Relaxed surfaces of Ba2NiH4 (Pnma)

Miller indices refer to the conventional cell with roughly a = 7.7 Å, b = 5.7 Å, c = 9.9 Å. A slab's termination, or an adsorbate's site, needn't be the most stable one. Unless it was free, the lattice is the bulk crystal's, which may come from another functional.

A (102) slab (24 Ba, 48 H and 12 Ni atoms), relaxed in r2SCAN+rVV10 with the first 28 atoms held:
84
Lattice="5.5742 0 0 0 18.5134 0 0 0 27.8798" pbc="T T F"
H 1.394 4.415 12.15
Ba 1.394 7.415 12.07
H 4.181 7.461 12.443
Ba 4.181 4.461 12.524
Ba 4.181 18.077 12.953
Ba 4.181 10.204 13.067
H 1.394 17.72 13.073
H 1.394 14.89 13.402
H 1.394 10.12 13.627
Ba 4.181 14.422 13.72
H 2.858 2.021 13.846
H 5.503 2.021 13.846
Ni 4.181 7.218 14.034
Ni 1.394 16.393 13.983
H 2.858 6.332 14.35
H 5.503 6.332 14.35
H 0.071 12.181 14.413
H 2.716 12.181 14.413
Ni 1.394 11.296 14.729
Ni 4.181 2.12 14.78
H 0.071 16.493 14.917
H 2.716 16.493 14.917
Ba 1.394 4.091 15.042
H 4.181 8.393 15.135
H 4.181 3.623 15.361
H 4.181 0.793 15.69
Ba 1.394 8.309 15.695
Ba 1.394 0.436 15.81
H 1.394 16.63 8.038
Ba 1.394 0.746 8.104
H 4.181 0.836 8.221
Ba 4.181 16.219 8.454
Ba 4.181 3.691 8.913
Ba 4.181 11.537 8.908
H 1.394 11.176 9.086
H 1.394 8.23 9.421
H 1.394 3.37 9.467
Ba 4.181 7.81 9.516
H 2.894 13.971 9.622
H 5.467 13.971 9.622
Ni 4.181 0.603 9.796
Ni 1.394 9.763 9.802
H 2.872 18.206 10.127
H 5.489 18.206 10.127
H 0.045 5.513 10.31
H 2.743 5.513 10.31
Ni 1.394 4.603 10.542
Ni 4.181 14.062 10.568
H 0.027 9.865 10.698
H 2.76 9.865 10.698
H 4.181 1.774 10.887
Ba 1.394 15.947 10.891
H 4.181 15.543 11.206
H 4.181 12.728 11.486
Ba 1.394 1.697 11.616
Ba 1.394 12.319 11.639
H 1.394 11.049 16.34
Ba 1.394 14.034 16.276
H 4.181 14.087 16.647
Ba 4.181 11.12 16.724
Ba 4.181 6.152 17.105
H 1.394 5.926 17.189
Ba 4.181 16.813 17.174
H 1.394 2.994 17.461
H 1.394 16.596 17.469
Ni 1.394 4.532 17.989
H 2.798 8.71 18.087
H 5.563 8.71 18.087
Ba 4.181 2.412 18.223
Ni 4.181 13.906 18.258
Ni 1.394 17.908 18.354
H 2.814 13.04 18.463
H 5.547 13.04 18.463
H 2.799 18.487 18.712
H 5.562 18.487 18.712
H 0.036 4.675 18.827
H 2.751 4.675 18.827
Ni 4.181 8.784 18.953
H 4.181 10.315 19.35
Ba 1.394 10.803 19.297
H 4.181 15.16 19.261
H 4.181 7.344 19.615
Ba 1.394 15.445 19.748
Ba 1.394 6.891 19.816

A (011) slab (24 Ba, 48 H and 12 Ni atoms), relaxed in r2SCAN+rVV10:
84
Lattice="7.8384 0 0 0 11.3162 0 0 0 29.5201" pbc="T T F"
Ba 4.214 0.634 8.007
Ba 7.544 6.292 8.007
H 6.699 1.579 8.393
H 5.059 7.237 8.393
H 6.473 4.075 8.636
H 5.284 9.733 8.636
H 1.717 0.073 9.086
H 2.202 5.731 9.086
Ni 5.889 2.67 9.229
Ba 1.134 2.945 9.206
Ni 5.869 8.328 9.229
Ba 2.785 8.603 9.206
H 4.301 2.92 9.35
H 7.457 8.578 9.35
Ba 4.841 5.418 10.457
Ba 6.917 11.076 10.457
Ni 2.184 0.023 10.643
H 0.158 5.403 10.57
Ni 1.736 5.681 10.643
H 3.761 11.061 10.57
H 6.498 2.584 10.693
H 5.26 8.243 10.693
H 1.474 1.282 11.378
H 2.386 4.367 11.375
H 2.445 6.941 11.378
H 1.534 10.026 11.375
Ba 4.1 2.057 11.979
Ba 7.658 7.715 11.979
Ba 0.064 3.581 12.761
Ba 3.855 9.239 12.761
H 6.454 1.301 13.218
H 5.258 4.384 13.197
H 5.303 6.959 13.218
H 6.5 10.042 13.197
Ba 1.13 0.17 13.979
H 2.503 2.96 14.035
Ni 5.885 5.647 13.969
Ba 2.789 5.828 13.979
H 1.416 8.618 14.035
Ni 5.873 11.306 13.969
H 4.283 0.255 14.104
H 7.475 5.914 14.104
H 0.363 2.657 15.416
H 3.556 8.315 15.416
Ba 5.049 2.742 15.541
H 5.335 5.611 15.485
Ba 6.708 8.4 15.541
H 6.422 11.269 15.485
Ni 1.953 2.923 15.551
Ni 1.966 8.581 15.551
H 2.535 1.612 16.302
H 2.581 4.186 16.323
H 1.384 7.27 16.302
H 1.338 9.844 16.323
Ba 7.774 4.989 16.76
Ba 3.983 10.647 16.76
Ba 0.181 0.855 17.541
Ba 3.738 6.513 17.541
H 5.393 1.63 18.142
H 5.453 4.203 18.145
H 6.364 7.288 18.142
H 6.305 9.861 18.145
H 2.579 0.328 18.827
H 1.341 5.986 18.827
Ni 6.103 2.89 18.877
H 7.68 3.168 18.95
Ni 5.655 8.548 18.877
H 4.078 8.826 18.95
Ba 2.997 3.152 19.063
Ba 0.922 8.81 19.063
H 3.538 5.65 20.17
H 0.381 11.308 20.17
Ni 1.97 0.242 20.291
Ba 6.704 5.626 20.314
Ni 1.949 5.9 20.291
Ba 5.053 11.284 20.314
H 5.636 2.84 20.434
H 6.121 8.498 20.434
H 1.365 4.495 20.884
H 2.554 10.153 20.884
H 2.779 1.334 21.127
H 1.14 6.992 21.127
Ba 0.295 2.279 21.513
Ba 3.624 7.937 21.513

A (111) slab (24 Ba, 48 H and 12 Ni atoms), relaxed in r2SCAN+rVV10:
84
Lattice="9.6183 0 0 3.2304 10.8453 0 0 0 28.1204" pbc="T T F"
H 5.752 9.573 8.029
Ba 0.039 0.053 8.105
Ba 8.44 10.053 8.339
H 2.768 4.799 8.741
Ba 6.344 6.789 8.688
H 5.266 4.468 8.862
H 8.479 5.013 9.361
Ba 2.193 7.231 9.49
H 9.027 7.62 9.471
H 5.958 1.324 9.601
Ni 5.521 9.929 9.6
Ni 3.982 4.851 9.763
H 10.982 9.963 9.774
H 1.921 0.62 9.914
H 8.545 1.533 9.933
H 4.225 9.103 10.02
Ni 7.215 0.56 10.182
Ba 10.625 3.518 10.256
Ni 8.815 6.231 10.327
H 6.878 9.472 10.358
H 4.545 6.054 10.613
H 3.755 3.6 10.789
Ba 6.656 3.634 10.924
H 10.14 6.068 11.245
H 7.557 6.446 11.284
Ba 4.061 1.036 11.632
H 6.961 0.721 11.781
Ba 0.126 0.121 12.06
Ba 9.534 8.824 12.06
H 2.703 8.068 12.186
Ba 5.526 7.949 12.285
H 1.963 2.475 12.655
H 9.056 2.907 12.666
Ba 3.143 5.156 12.898
H 5.169 3.053 13.467
H 5.952 5.505 13.547
Ni 10.344 2.833 13.632
Ba 8.731 5.469 13.614
H 5.871 10.349 13.614
Ni 2.446 8.173 13.791
H 8.395 10.7 13.925
H 7.689 8.208 14.058
H 11.547 9.678 14.062
H 10.841 7.185 14.195
Ni 7.173 9.712 14.33
Ba 7.275 1.57 14.506
Ni 5.662 4.207 14.489
H 3.747 7.536 14.506
H 10.054 1.535 14.574
H 1.219 3.987 14.653
Ba 3.245 1.884 15.222
H 6.95 4.133 15.455
H 4.425 4.565 15.465
Ba 4.093 9.937 15.836
H 6.915 9.817 15.935
Ba 6.262 6.919 16.06
Ba 9.703 9.061 16.061
H 9.045 6.319 16.34
Ba 2.327 6.004 16.488
H 8.449 0.593 16.837
H 5.866 0.972 16.876
Ba 9.35 3.406 17.197
H 2.633 3.439 17.331
H 1.843 0.986 17.507
Ni 7.191 0.809 17.793
H 2.74 8.413 17.762
Ba 5.382 3.522 17.864
Ni 8.791 6.479 17.938
H 5.393 8.782 18.101
H 7.461 5.507 18.187
H 4.467 6.42 18.206
H 8.255 7.922 18.347
Ni 2.406 2.188 18.357
H 10.048 5.716 18.519
Ni 4.097 7.956 18.52
H 10.209 10.265 18.649
Ba 7.426 10.654 18.63
H 7.527 2.027 18.76
H 1.122 2.571 19.259
Ba 9.662 0.251 19.432
H 3.62 2.241 19.379
Ba 10.797 7.833 19.781
Ba 6.349 6.987 20.015
H 3.867 8.312 20.092
